Relaxed point defects in GaAsO4 (C2221)

Each is one defect in a periodic cell, named by the atoms that it adds and removes. Nearby atoms may have rearranged, and its site needn't be the most stable one. Unless it was free, the lattice is the bulk crystal's, which may come from another functional.

One O vacancy (As12Ga12O47), relaxed in r2SCAN:
71
Lattice="-7.0655 0 7.1436 -7.0655 0 -7.1436 17.6636 -10.5711 0" pbc="T T T"
O -2.17 -3.473 -5.756
Ga -3.537 -2.319 -5.365
O 9.166 -10.379 -4.974
O 5.604 -6.884 -4.98
O 3.806 -8.477 -3.804
O 0.259 -4.786 -3.839
O -3.201 -1.414 -3.814
As 1.24 -3.428 -3.666
As 8.239 -10.544 -3.572
As 4.718 -7.086 -3.561
O 7.314 -9.158 -3.325
O 3.677 -5.78 -3.345
O -6.886 -2.209 -3.322
O 2.151 -3.59 -2.258
O -4.945 -3.66 -2.151
O 5.611 -7.193 -2.137
O -8.575 -0.21 -2.14
Ga 7.063 -8.251 -1.756
Ga 3.47 -4.782 -1.83
Ga -3.519 -4.738 -1.758
Ga -7.122 -1.271 -1.761
Ga 0.047 -1.215 -1.797
O -5.703 -0.181 -1.483
O 8.479 -7.15 -1.387
O -2.073 -3.664 -1.424
O 1.332 -7.497 -1.29
O 3.101 -5.695 -0.285
O -0.175 -2.169 -0.254
As 13.034 -10.353 -0.22
O 6.852 -9.196 -0.199
O -3.771 -5.655 -0.195
O -7.357 -2.235 -0.221
As 5.889 -10.56 0.022
As 2.271 -7.113 0.05
As 9.391 -7.015 0.023
As 5.819 -3.604 -0.014
As -1.2 -3.481 0.004
O -3.657 -1.156 0.102
O 10.37 -8.369 0.212
O 6.792 -4.957 0.232
O -10.804 -1.348 0.239
O 3.371 -8.355 0.325
O -0.253 -4.849 0.28
O 12.185 -10.25 1.268
O 4.997 -10.433 1.447
O -2.134 -3.251 1.382
O 1.358 -6.959 1.455
O 8.517 -6.886 1.455
Ga -3.572 -2.123 1.648
Ga 10.669 -9.345 1.735
Ga -0.024 -5.802 1.819
Ga 7.073 -5.822 1.823
Ga 3.581 -9.348 1.85
O -4.98 -3.254 2.033
O 9.223 -10.416 2.129
O 2.07 -3.359 2.163
O 5.699 -6.947 2.271
O -3.378 -1.273 3.263
O 3.784 -8.433 3.416
O 0.255 -4.91 3.385
As -9.333 -0.031 3.545
As 1.195 -3.527 3.593
As 4.776 -7.098 3.67
O -6.794 -2.076 3.748
O 7.291 -9.296 3.807
O 3.823 -5.728 3.873
O -8.463 -0.142 4.985
O 5.64 -7.315 5.104
Ga 6.963 -8.545 5.448
O -2.12 -3.775 5.702
O -5.605 -0.119 5.747
